Relaxed crystal structures

CdGa2GeN4 (I-42m), relaxed in r2SCAN:
{"group": "I-42m", "cell": {"a": 4.69, "c": 8.868}, "sites": [["Cd", "2a", 0, 0, 0], ["Ga", "4d", 0, 0.5, 0.25], ["Ge", "2b", 0, 0, 0.5], ["N", "8i", 0.218, 0.218, 0.3673]]}
